Relaxed structures: In0.1875Al0.125Ga0.6875As0.6875P0.3125/In0.4375Ga0.5625As0.8125P0.1875 on GaAs(001)

Each layer is strained to the substrate's lattice, and an alloy is one quasirandom cell.

A superlattice of the two layers (Al4As35Ga28In16P13), relaxed in r2SCAN:
96
Lattice="7.9917 0 0 0 7.9917 0 0 0 34.8843" pbc="T T T"
In 0.027 4.089 0.732
Al -0.001 7.896 0.723
Ga 3.988 7.942 0.749
Ga 3.949 4.056 0.784
P 2.085 4.044 2.217
As 5.892 4.046 2.225
As 2.001 7.935 2.153
As 5.984 7.932 2.162
Ga 2.038 2.027 3.477
Ga 5.948 1.99 3.523
Ga 2.048 5.96 3.613
Al 5.949 5.995 3.668
As 0.012 2.015 4.824
P 0.015 5.973 4.842
As 3.976 1.999 4.99
P 3.979 5.984 5.034
In 0.041 4.036 6.438
Ga 3.949 4.032 6.416
In 0.005 7.949 6.386
Ga 3.979 7.95 6.366
P 2.105 4.017 7.902
As 5.887 4.013 7.898
As 2.107 7.979 7.89
As 5.875 7.973 7.884
Ga 2.058 2.041 9.221
Ga 5.934 1.997 9.267
Ga 2.093 5.961 9.277
Ga 5.892 5.993 9.322
As 0.015 1.937 10.567
As 0.011 6.056 10.581
As 3.978 2.018 10.728
P 3.977 5.976 10.73
Al 0.01 0.002 12.039
Ga 3.951 4.044 12.123
Ga 3.987 7.946 12.06
In 0.036 3.994 12.151
As 1.999 7.984 13.47
As 5.999 7.976 13.463
P 2.113 4.009 13.598
As 5.876 4.011 13.599
Ga 2.057 2.008 14.88
Ga 5.945 1.966 14.914
Ga 2.039 5.989 14.911
Al 5.975 6.026 14.955
As 0.015 2.018 16.224
P 0.02 5.983 16.165
P 3.994 6.083 16.279
As 3.99 1.906 16.388
In 0.038 4.073 17.808
In 3.969 4.086 17.838
In 0.005 7.927 17.759
Ga 3.988 7.888 17.783
As 2.091 7.883 19.284
As 5.9 7.869 19.295
P 1.99 4.117 19.396
As 6.012 4.112 19.418
In 2.034 2.011 20.773
In 5.952 1.963 20.833
Ga 1.982 5.992 20.812
Ga 6.012 6.025 20.898
P 0.036 6.08 22.185
As 3.959 5.984 22.285
As 0.019 1.9 22.366
As 3.971 2.018 22.48
Ga 0.042 7.892 23.71
In 0.064 4.077 23.764
Ga 3.932 4.052 23.812
Ga 3.971 7.943 23.755
As 6.009 7.882 25.095
As 5.9 4.096 25.206
As 2 7.966 25.195
P 2.099 4.007 25.295
Ga 2.044 2.009 26.62
Ga 2.036 5.973 26.615
Ga 5.96 6.019 26.646
In 5.97 1.964 26.663
As 0.01 5.981 27.958
As 0.121 2.031 28.096
As 3.985 6.075 28.079
As 3.894 1.914 28.226
In 0.018 7.95 29.625
Ga 3.958 7.927 29.646
In 0.058 4.063 29.691
In 3.942 4.057 29.712
As 5.892 7.897 31.132
As 2.083 7.876 31.176
P 1.988 4.123 31.303
As 6.005 4.097 31.267
In 2.025 2.007 32.66
In 5.951 1.964 32.709
Ga 1.977 5.996 32.718
Ga 6.004 6.033 32.721
P 7.99 6.103 34.052
As 3.985 5.991 34.151
As 0.01 1.894 34.254
As 3.97 2.013 34.353
